Relaxed structures from a DFT study of these cases:
- N in place of one Ru atom in the top plane of the stepped Ru(10-15) surface
- N in place of one Ru atom 0.8 Å below the stepped Ru(10-15) surface
- N in place of one Ru atom 2.3 Å below the stepped Ru(10-15) surface
- N in place of one Ru atom 3.9 Å below the stepped Ru(10-15) surface

They can include metastable forms, forms that only their symmetry keeps from distorting, and reference structures, such as a clean host or a free molecule. Many lattices were held, and may come from another functional. Learned potentials proposed many of the starting structures, and made any amorphous part.

A slab (1 N and 77 Ru atoms), relaxed in rev-vdW-DF2 with the first 21 atoms held:
78
Lattice="12.5576 0 0 -0.8766 8.0795 0 0 0 23.3" pbc="T T F"
Ru 1.042 0.113 5.5
Ru 0.75 2.806 5.5
Ru 0.458 5.499 5.5
Ru 6.737 2.093 5.634
Ru 6.444 4.787 5.634
Ru 6.152 7.48 5.634
Ru 11.262 1.222 6.303
Ru 10.97 3.915 6.303
Ru 10.678 6.608 6.303
Ru 4.691 0.509 6.437
Ru 4.399 3.202 6.437
Ru 4.107 5.895 6.437
Ru 8.925 2.331 7.106
Ru 8.632 5.024 7.106
Ru 8.34 7.717 7.106
Ru 2.354 1.618 7.24
Ru 2.061 4.311 7.24
Ru 1.769 7.004 7.24
Ru 6.879 0.746 7.909
Ru 6.587 3.439 7.909
Ru 6.295 6.133 7.909
Ru 0.292 0.03 7.946
Ru 0 2.725 7.941
Ru -0.29 5.416 7.942
Ru 4.546 1.855 8.673
Ru 4.241 4.549 8.663
Ru 3.957 7.24 8.674
Ru 10.528 1.143 8.794
Ru 10.24 3.836 8.792
Ru 9.946 6.529 8.794
Ru 2.492 0.27 9.488
Ru 2.202 2.967 9.492
Ru 1.913 5.657 9.497
Ru 8.197 2.253 9.615
Ru 7.904 4.946 9.617
Ru 7.605 7.636 9.605
Ru 0.138 1.379 10.248
Ru -0.438 6.764 10.247
Ru -0.14 4.073 10.254
Ru 6.151 0.669 10.427
Ru 5.845 3.368 10.434
Ru 5.563 6.04 10.44
Ru 10.379 2.49 11.093
Ru 10.09 5.181 11.088
Ru 9.781 7.874 11.103
Ru 3.793 1.779 11.219
Ru 3.514 4.466 11.245
Ru 3.214 7.168 11.24
Ru 8.352 0.898 11.903
Ru 8.051 3.612 11.899
Ru 7.751 6.29 11.902
Ru 1.742 0.186 12.014
Ru 1.465 2.884 12.015
Ru 1.167 5.579 12.017
Ru 6.009 2.018 12.686
Ru 5.679 4.712 12.733
Ru 5.436 7.402 12.666
Ru 11.982 1.301 12.811
Ru 11.712 3.998 12.809
Ru 11.403 6.682 12.812
Ru 3.868 0.451 13.487
Ru 3.649 3.127 13.504
Ru 3.352 5.818 13.484
Ru 9.34 5.094 13.647
Ru 9.61 2.412 13.657
Ru 9.031 7.775 13.657
Ru 1.552 1.533 14.234
Ru 1.308 4.231 14.219
Ru 0.977 6.924 14.233
Ru 7.605 0.877 14.343
Ru 7.35 3.479 14.322
Ru 7.087 6.129 14.497
Ru 11.872 2.664 14.954
Ru 11.593 5.334 14.961
Ru 11.286 8.039 14.956
Ru 5.304 1.829 15.093
Ru 4.76 7.373 15.134
N 6.132 6.538 16.011

A slab (1 N and 77 Ru atoms), relaxed in rev-vdW-DF2 with the first 21 atoms held:
78
Lattice="12.5576 0 0 -0.8766 8.0795 0 0 0 23.3" pbc="T T F"
Ru 1.042 0.113 5.5
Ru 0.75 2.806 5.5
Ru 0.458 5.499 5.5
Ru 6.737 2.093 5.634
Ru 6.444 4.787 5.634
Ru 6.152 7.48 5.634
Ru 11.262 1.222 6.303
Ru 10.97 3.915 6.303
Ru 10.678 6.608 6.303
Ru 4.691 0.509 6.437
Ru 4.399 3.202 6.437
Ru 4.107 5.895 6.437
Ru 8.925 2.331 7.106
Ru 8.632 5.024 7.106
Ru 8.34 7.717 7.106
Ru 2.354 1.618 7.24
Ru 2.061 4.311 7.24
Ru 1.769 7.004 7.24
Ru 6.879 0.746 7.909
Ru 6.587 3.439 7.909
Ru 6.295 6.133 7.909
Ru 0.294 0.03 7.948
Ru 0.003 2.72 7.948
Ru -0.29 5.42 7.947
Ru 4.536 1.853 8.654
Ru 4.243 4.547 8.656
Ru 3.951 7.241 8.654
Ru 10.528 1.143 8.792
Ru 10.237 3.836 8.79
Ru 9.946 6.53 8.79
Ru 2.504 0.271 9.498
Ru 2.206 2.961 9.491
Ru 1.91 5.66 9.491
Ru 8.195 2.255 9.614
Ru 7.9 4.946 9.618
Ru 7.612 7.635 9.613
Ru -0.147 4.073 10.24
Ru 0.146 1.379 10.252
Ru -0.434 6.762 10.251
Ru 6.142 0.665 10.43
Ru 5.853 3.365 10.441
Ru 5.563 6.047 10.441
Ru 10.379 2.486 11.088
Ru 10.085 5.184 11.082
Ru 9.799 7.88 11.089
Ru 3.801 1.779 11.243
Ru 3.498 4.466 11.202
Ru 3.217 7.155 11.244
Ru 8.351 0.906 11.893
Ru 8.046 3.602 11.907
Ru 7.755 6.287 11.908
Ru 1.757 0.189 12.023
Ru 1.462 2.885 12.021
Ru 1.171 5.575 12.023
Ru 6.029 2.01 12.698
Ru 5.728 4.71 12.722
Ru 5.444 7.409 12.699
Ru 11.991 1.303 12.806
Ru 11.692 3.997 12.801
Ru 11.404 6.691 12.806
Ru 3.921 0.426 13.54
Ru 3.618 3.091 13.541
Ru 3.321 5.833 13.542
Ru 9.34 5.101 13.637
Ru 9.608 2.424 13.656
Ru 9.03 7.774 13.661
Ru 1.559 1.53 14.241
Ru 1.217 4.218 14.238
Ru 0.975 6.919 14.242
N 4.599 4.584 14.345
Ru 7.617 0.827 14.366
Ru 7.382 3.477 14.359
Ru 7.081 6.267 14.36
Ru 11.853 2.643 14.955
Ru 11.563 5.351 14.959
Ru 11.275 8.042 14.956
Ru 5.354 1.83 15.129
Ru 4.745 7.44 15.129

A slab (1 N and 77 Ru atoms), relaxed in rev-vdW-DF2 with the first 21 atoms held:
78
Lattice="12.5576 0 0 -0.8766 8.0795 0 0 0 23.3" pbc="T T F"
Ru 1.042 0.113 5.5
Ru 0.75 2.806 5.5
Ru 0.458 5.499 5.5
Ru 6.737 2.093 5.634
Ru 6.444 4.787 5.634
Ru 6.152 7.48 5.634
Ru 11.262 1.222 6.303
Ru 10.97 3.915 6.303
Ru 10.678 6.608 6.303
Ru 4.691 0.509 6.437
Ru 4.399 3.202 6.437
Ru 4.107 5.895 6.437
Ru 8.925 2.331 7.106
Ru 8.632 5.024 7.106
Ru 8.34 7.717 7.106
Ru 2.354 1.618 7.24
Ru 2.061 4.311 7.24
Ru 1.769 7.004 7.24
Ru 6.879 0.746 7.909
Ru 6.587 3.439 7.909
Ru 6.295 6.133 7.909
Ru 0.293 0.03 7.946
Ru 0 2.723 7.947
Ru -0.29 5.416 7.948
Ru 4.538 1.855 8.657
Ru 4.25 4.55 8.658
Ru 3.948 7.242 8.653
Ru 10.528 1.143 8.791
Ru 10.236 3.835 8.793
Ru 9.947 6.529 8.794
Ru 2.497 0.27 9.492
Ru 2.2 2.961 9.488
Ru 1.916 5.658 9.497
Ru 8.196 2.246 9.62
Ru 7.894 4.951 9.613
Ru 7.602 7.627 9.606
Ru -0.432 6.766 10.249
Ru 0.14 1.376 10.256
Ru -0.154 4.069 10.252
Ru 6.142 0.663 10.432
Ru 5.846 3.362 10.424
Ru 5.569 6.06 10.441
Ru 10.374 2.49 11.085
Ru 10.082 5.186 11.088
Ru 9.793 7.873 11.089
Ru 3.795 1.774 11.21
Ru 3.506 4.46 11.201
Ru 3.222 7.162 11.227
Ru 8.336 0.892 11.905
Ru 8.042 3.599 11.886
Ru 7.72 6.287 11.945
Ru 1.759 0.189 12.012
Ru 1.468 2.882 12.011
Ru 1.172 5.576 12.007
Ru 6.011 2.007 12.703
Ru 5.748 4.747 12.684
Ru 5.426 7.383 12.689
Ru 11.977 1.289 12.823
Ru 11.685 4.014 12.825
Ru 11.418 6.694 12.816
Ru 3.92 0.411 13.535
Ru 3.338 5.795 13.473
Ru 9.639 2.409 13.65
Ru 3.627 3.1 13.552
Ru 9.369 5.089 13.595
Ru 9.098 7.802 13.583
Ru 1.571 1.541 14.216
Ru 1.277 4.221 14.216
Ru 1.019 6.916 14.222
Ru 7.275 3.517 14.332
Ru 7.64 0.945 14.392
Ru 11.881 2.655 14.969
Ru 5.021 4.602 15.03
Ru 11.603 5.358 14.971
Ru 11.325 8.03 14.975
Ru 5.266 2.004 15.121
Ru 4.635 7.225 15.201
N 6.261 7.797 15.677

A slab (1 N and 77 Ru atoms), relaxed in rev-vdW-DF2 with the first 21 atoms held:
78
Lattice="12.5576 0 0 -0.8766 8.0795 0 0 0 23.3" pbc="T T F"
Ru 1.042 0.113 5.5
Ru 0.75 2.806 5.5
Ru 0.458 5.499 5.5
Ru 6.737 2.093 5.634
Ru 6.444 4.787 5.634
Ru 6.152 7.48 5.634
Ru 11.262 1.222 6.303
Ru 10.97 3.915 6.303
Ru 10.678 6.608 6.303
Ru 4.691 0.509 6.437
Ru 4.399 3.202 6.437
Ru 4.107 5.895 6.437
Ru 8.925 2.331 7.106
Ru 8.632 5.024 7.106
Ru 8.34 7.717 7.106
Ru 2.354 1.618 7.24
Ru 2.061 4.311 7.24
Ru 1.769 7.004 7.24
Ru 6.879 0.746 7.909
Ru 6.587 3.439 7.909
Ru 6.295 6.133 7.909
Ru 0.291 0.033 7.945
Ru 0.001 2.726 7.949
Ru -0.289 5.414 7.948
Ru 4.538 1.854 8.657
Ru 4.242 4.545 8.653
Ru 3.957 7.24 8.658
Ru 10.528 1.144 8.792
Ru 10.237 3.838 8.791
Ru 9.946 6.531 8.794
Ru 2.493 0.273 9.486
Ru 2.203 2.963 9.493
Ru 1.916 5.654 9.498
Ru 8.194 2.258 9.619
Ru 7.891 4.954 9.607
Ru 7.605 7.631 9.613
Ru -0.436 6.765 10.243
Ru 0.139 1.377 10.256
Ru -0.149 4.068 10.26
Ru 6.137 0.664 10.426
Ru 5.851 3.364 10.43
Ru 5.57 6.047 10.442
Ru 10.371 2.49 11.085
Ru 10.086 5.185 11.089
Ru 9.791 7.871 11.088
Ru 3.795 1.772 11.21
Ru 3.514 4.466 11.224
Ru 3.211 7.168 11.203
Ru 8.335 0.903 11.886
Ru 8.041 3.609 11.904
Ru 7.718 6.289 11.945
Ru 1.761 0.192 12.005
Ru 1.468 2.883 12.018
Ru 1.17 5.576 12.006
Ru 6.011 2.028 12.704
Ru 5.715 4.723 12.689
Ru 5.461 7.369 12.685
Ru 11.979 1.288 12.822
Ru 11.684 4.006 12.826
Ru 11.417 6.687 12.816
Ru 3.623 3.132 13.534
Ru 3.334 5.828 13.47
Ru 3.916 0.444 13.555
Ru 9.39 5.104 13.582
Ru 9.073 7.813 13.593
Ru 9.641 2.411 13.651
Ru 1.573 1.535 14.216
Ru 1.298 4.226 14.221
Ru 0.996 6.917 14.217
Ru 7.566 0.82 14.333
Ru 7.375 3.412 14.393
Ru 11.888 2.657 14.973
Ru 11.611 5.358 14.977
Ru 4.723 7.353 15.032
Ru 11.308 8.038 14.968
Ru 5.282 1.866 15.121
Ru 4.898 4.707 15.201
N 6.606 4.488 15.682

A slab (1 N and 77 Ru atoms), relaxed in rev-vdW-DF2 with the first 21 atoms held:
78
Lattice="12.5576 0 0 -0.8766 8.0795 0 0 0 23.3" pbc="T T F"
Ru 1.042 0.113 5.5
Ru 0.75 2.806 5.5
Ru 0.458 5.499 5.5
Ru 6.737 2.093 5.634
Ru 6.444 4.787 5.634
Ru 6.152 7.48 5.634
Ru 11.262 1.222 6.303
Ru 10.97 3.915 6.303
Ru 10.678 6.608 6.303
Ru 4.691 0.509 6.437
Ru 4.399 3.202 6.437
Ru 4.107 5.895 6.437
Ru 8.925 2.331 7.106
Ru 8.632 5.024 7.106
Ru 8.34 7.717 7.106
Ru 2.354 1.618 7.24
Ru 2.061 4.311 7.24
Ru 1.769 7.004 7.24
Ru 6.879 0.746 7.909
Ru 6.587 3.439 7.909
Ru 6.295 6.133 7.909
Ru 0.293 0.028 7.946
Ru -0.001 2.722 7.949
Ru -0.291 5.42 7.946
Ru 4.544 1.854 8.668
Ru 4.253 4.55 8.668
Ru 3.951 7.241 8.66
Ru 10.525 1.143 8.79
Ru 10.24 3.838 8.792
Ru 9.943 6.53 8.791
Ru 2.496 0.268 9.494
Ru 2.195 2.961 9.482
Ru 1.91 5.66 9.492
Ru 8.197 2.246 9.616
Ru 7.902 4.953 9.616
Ru 7.615 7.639 9.633
Ru 0.142 1.375 10.257
Ru -0.152 4.072 10.251
Ru -0.435 6.766 10.265
Ru 6.147 0.656 10.438
Ru 5.853 3.361 10.422
Ru 5.562 6.064 10.438
Ru 10.38 2.487 11.088
Ru 10.084 5.185 11.088
Ru 9.794 7.876 11.094
Ru 3.785 1.772 11.211
Ru 3.492 4.465 11.208
Ru 3.217 7.159 11.236
Ru 8.337 0.907 11.911
Ru 8.042 3.599 11.875
Ru 7.752 6.292 11.914
Ru 1.757 0.192 12.014
Ru 1.465 2.886 12.021
Ru 1.178 5.573 12.011
Ru 6.002 2.004 12.659
Ru 5.71 4.718 12.661
Ru 5.38 7.396 12.707
Ru 11.977 1.288 12.831
Ru 11.702 4 12.812
Ru 11.396 6.701 12.828
Ru 3.943 0.415 13.489
Ru 3.615 3.117 13.501
Ru 3.356 5.821 13.492
Ru 9.634 2.451 13.63
Ru 9.343 5.062 13.635
Ru 9.094 7.803 13.74
Ru 1.577 1.538 14.23
Ru 1.272 4.227 14.233
Ru 1.022 6.92 14.211
Ru 7.298 3.52 14.338
Ru 7.621 0.953 14.446
Ru 7.062 6.098 14.448
Ru 11.885 2.66 14.963
Ru 11.59 5.355 14.962
Ru 11.374 8.035 14.995
Ru 5.304 2.007 15.068
Ru 5.027 4.556 15.07
N 7.759 7.659 15.244

A slab (1 N and 77 Ru atoms), relaxed in rev-vdW-DF2 with the first 21 atoms held:
78
Lattice="12.5576 0 0 -0.8766 8.0795 0 0 0 23.3" pbc="T T F"
Ru 1.042 0.113 5.5
Ru 0.75 2.806 5.5
Ru 0.458 5.499 5.5
Ru 6.737 2.093 5.634
Ru 6.444 4.787 5.634
Ru 6.152 7.48 5.634
Ru 11.262 1.222 6.303
Ru 10.97 3.915 6.303
Ru 10.678 6.608 6.303
Ru 4.691 0.509 6.437
Ru 4.399 3.202 6.437
Ru 4.107 5.895 6.437
Ru 8.925 2.331 7.106
Ru 8.632 5.024 7.106
Ru 8.34 7.717 7.106
Ru 2.354 1.618 7.24
Ru 2.061 4.311 7.24
Ru 1.769 7.004 7.24
Ru 6.879 0.746 7.909
Ru 6.587 3.439 7.909
Ru 6.295 6.133 7.909
Ru 0.284 0.035 7.95
Ru -0.007 2.717 7.95
Ru -0.294 5.415 7.95
Ru 4.537 1.854 8.66
Ru 4.237 4.546 8.659
Ru 3.946 7.241 8.665
Ru 10.536 1.142 8.822
Ru 10.237 3.829 8.799
Ru 9.944 6.535 8.798
Ru 2.49 0.273 9.488
Ru 2.197 2.96 9.489
Ru 1.908 5.657 9.486
Ru 8.202 2.252 9.62
Ru 7.896 4.943 9.606
Ru 7.617 7.639 9.619
Ru -0.149 4.059 10.243
Ru -0.443 6.772 10.242
Ru 0.129 1.373 10.253
Ru 6.139 0.666 10.428
Ru 5.84 3.359 10.418
Ru 5.543 6.049 10.415
Ru 10.392 2.467 11.101
Ru 10.063 5.179 11.076
Ru 9.803 7.896 11.101
Ru 3.794 1.772 11.23
Ru 3.489 4.454 11.226
Ru 3.19 7.169 11.228
Ru 8.335 0.903 11.888
Ru 8.044 3.598 11.889
Ru 7.745 6.286 11.888
Ru 1.724 0.191 12.02
Ru 1.432 2.871 12.021
Ru 1.162 5.572 11.99
Ru 6.003 2.016 12.688
Ru 5.72 4.707 12.688
Ru 5.415 7.393 12.684
Ru 11.696 4.023 12.799
Ru 11.41 6.66 12.798
Ru 3.917 0.43 13.537
Ru 3.63 3.112 13.533
Ru 3.349 5.807 13.524
Ru 9.356 5.103 13.613
Ru 9.616 2.425 13.689
Ru 9.039 7.773 13.685
Ru 1.542 1.529 14.163
Ru 1.302 4.241 14.194
Ru 1.016 6.903 14.192
Ru 7.292 3.5 14.346
Ru 6.994 6.223 14.344
Ru 7.514 0.812 14.359
N 10.711 1.161 14.828
Ru 11.912 2.703 14.945
Ru 11.341 7.997 14.942
Ru 11.594 5.348 14.974
Ru 5.316 1.94 15.107
Ru 5.044 4.63 15.105
Ru 4.736 7.318 15.107

A slab (1 N and 77 Ru atoms), relaxed in rev-vdW-DF2 with the first 21 atoms held:
78
Lattice="12.5576 0 0 -0.8766 8.0795 0 0 0 23.3" pbc="T T F"
Ru 1.042 0.113 5.5
Ru 0.75 2.806 5.5
Ru 0.458 5.499 5.5
Ru 6.737 2.093 5.634
Ru 6.444 4.787 5.634
Ru 6.152 7.48 5.634
Ru 11.262 1.222 6.303
Ru 10.97 3.915 6.303
Ru 10.678 6.608 6.303
Ru 4.691 0.509 6.437
Ru 4.399 3.202 6.437
Ru 4.107 5.895 6.437
Ru 8.925 2.331 7.106
Ru 8.632 5.024 7.106
Ru 8.34 7.717 7.106
Ru 2.354 1.618 7.24
Ru 2.061 4.311 7.24
Ru 1.769 7.004 7.24
Ru 6.879 0.746 7.909
Ru 6.587 3.439 7.909
Ru 6.295 6.133 7.909
Ru 0.291 0.03 7.943
Ru 0.003 2.73 7.949
Ru -0.287 5.413 7.95
Ru 4.537 1.86 8.656
Ru 4.205 4.544 8.664
Ru 3.955 7.234 8.658
Ru 10.52 1.142 8.795
Ru 10.242 3.837 8.796
Ru 9.94 6.53 8.794
Ru 2.487 0.271 9.48
Ru 2.224 2.984 9.483
Ru 1.934 5.64 9.485
Ru 8.172 2.263 9.619
Ru 7.9 4.945 9.605
Ru 7.597 7.624 9.621
Ru 0.136 1.367 10.231
Ru -0.139 4.072 10.241
Ru -0.444 6.771 10.23
Ru 6.153 0.667 10.427
Ru 5.836 3.36 10.424
Ru 5.545 6.048 10.426
Ru 10.361 2.489 11.08
Ru 10.074 5.178 11.082
Ru 9.796 7.875 11.088
Ru 3.82 1.731 11.209
Ru 3.225 7.209 11.21
Ru 8.358 0.905 11.903
Ru 8.05 3.604 11.891
Ru 7.762 6.287 11.893
Ru 1.749 0.189 12.033
Ru 1.451 2.833 11.983
Ru 1.149 5.622 11.984
Ru 6.001 2.021 12.705
Ru 5.704 4.706 12.692
Ru 5.419 7.392 12.703
Ru 12.011 1.322 12.798
Ru 11.68 3.993 12.822
Ru 11.429 6.672 12.799
N 2.408 4.347 12.895
Ru 3.945 0.425 13.521
Ru 9.631 2.409 13.633
Ru 3.716 3.025 13.563
Ru 9.338 5.1 13.63
Ru 3.404 5.921 13.562
Ru 9.041 7.792 13.656
Ru 7.6 0.823 14.35
Ru 1.557 1.486 14.269
Ru 7.286 3.516 14.35
Ru 7 6.21 14.349
Ru 0.962 6.96 14.269
Ru 1.19 4.216 14.423
Ru 11.851 2.628 14.971
Ru 11.552 5.362 14.97
Ru 11.265 8.037 14.952
Ru 5.091 4.637 15.118
Ru 5.373 1.947 15.15
Ru 4.789 7.327 15.15

A slab (1 N and 77 Ru atoms), relaxed in rev-vdW-DF2 with the first 21 atoms held:
78
Lattice="12.5576 0 0 -0.8766 8.0795 0 0 0 23.3" pbc="T T F"
Ru 1.042 0.113 5.5
Ru 0.75 2.806 5.5
Ru 0.458 5.499 5.5
Ru 6.737 2.093 5.634
Ru 6.444 4.787 5.634
Ru 6.152 7.48 5.634
Ru 11.262 1.222 6.303
Ru 10.97 3.915 6.303
Ru 10.678 6.608 6.303
Ru 4.691 0.509 6.437
Ru 4.399 3.202 6.437
Ru 4.107 5.895 6.437
Ru 8.925 2.331 7.106
Ru 8.632 5.024 7.106
Ru 8.34 7.717 7.106
Ru 2.354 1.618 7.24
Ru 2.061 4.311 7.24
Ru 1.769 7.004 7.24
Ru 6.879 0.746 7.909
Ru 6.587 3.439 7.909
Ru 6.295 6.133 7.909
Ru -0.301 5.417 7.94
Ru 0.291 0.036 7.951
Ru -0.002 2.729 7.951
Ru 4.539 1.856 8.682
Ru 4.263 4.466 8.654
Ru 3.978 7.287 8.686
Ru 10.531 1.148 8.799
Ru 10.246 3.836 8.798
Ru 9.946 6.532 8.802
Ru 2.461 0.309 9.496
Ru 2.201 2.968 9.49
Ru 1.829 5.629 9.521
Ru 8.181 2.265 9.624
Ru 7.899 4.957 9.621
Ru 7.602 7.638 9.626
N 3.73 5.793 10.081
Ru -0.43 6.767 10.245
Ru 0.139 1.376 10.264
Ru -0.137 4.08 10.263
Ru 5.887 3.329 10.447
Ru 5.662 6.032 10.444
Ru 6.171 0.71 10.454
Ru 10.361 2.493 11.096
Ru 10.077 5.188 11.098
Ru 9.777 7.89 11.111
Ru 3.797 1.783 11.247
Ru 3.15 7.242 11.304
Ru 8.35 0.915 11.925
Ru 8.063 3.615 11.923
Ru 7.779 6.306 11.918
Ru 1.751 0.198 12.026
Ru 1.465 2.902 12.02
Ru 1.133 5.572 12.056
Ru 6 2.034 12.712
Ru 5.687 4.699 12.713
Ru 5.425 7.403 12.721
Ru 11.99 1.337 12.825
Ru 11.682 4.001 12.835
Ru 11.419 6.691 12.826
Ru 3.652 3.154 13.54
Ru 3.91 0.449 13.559
Ru 3.341 5.833 13.585
Ru 9.631 2.416 13.658
Ru 9.347 5.112 13.659
Ru 9.051 7.815 13.681
Ru 1.568 1.556 14.237
Ru 1.276 4.228 14.233
Ru 0.986 6.914 14.254
Ru 7.554 0.833 14.375
Ru 7.266 3.533 14.366
Ru 6.979 6.213 14.368
Ru 11.887 2.67 14.993
Ru 11.593 5.358 14.989
Ru 11.281 8.058 14.966
Ru 5.302 1.98 15.123
Ru 5.032 4.654 15.115
Ru 4.725 7.329 15.126
